Relaxed crystal structures

HoRu2P2 (I4/mmm), relaxed in r2SCAN:
{"group": "I4/mmm", "cell": {"a": 4.029, "c": 9.487}, "sites": [["Ho", "2a", 0, 0, 0], ["Ru", "4d", 0, 0.5, 0.25], ["P", "4e", 0, 0, 0.3749]]}

SrMo2P2 (I4/mmm), relaxed in r2SCAN:
{"group": "I4/mmm", "cell": {"a": 3.872, "c": 13.163}, "sites": [["Sr", "2a", 0, 0, 0], ["Mo", "4d", 0, 0.5, 0.25], ["P", "4e", 0, 0, 0.3673]]}

LaMo2P2 (I4/mmm), relaxed in r2SCAN:
{"group": "I4/mmm", "cell": {"a": 3.915, "c": 12.422}, "sites": [["La", "2a", 0, 0, 0], ["Mo", "4d", 0, 0.5, 0.25], ["P", "4e", 0, 0, 0.3692]]}

SrTc2P2 (I4/mmm), relaxed in r2SCAN:
{"group": "I4/mmm", "cell": {"a": 4.081, "c": 11.236}, "sites": [["Sr", "2a", 0, 0, 0], ["Tc", "4d", 0, 0.5, 0.25], ["P", "4e", 0, 0, 0.3528]]}
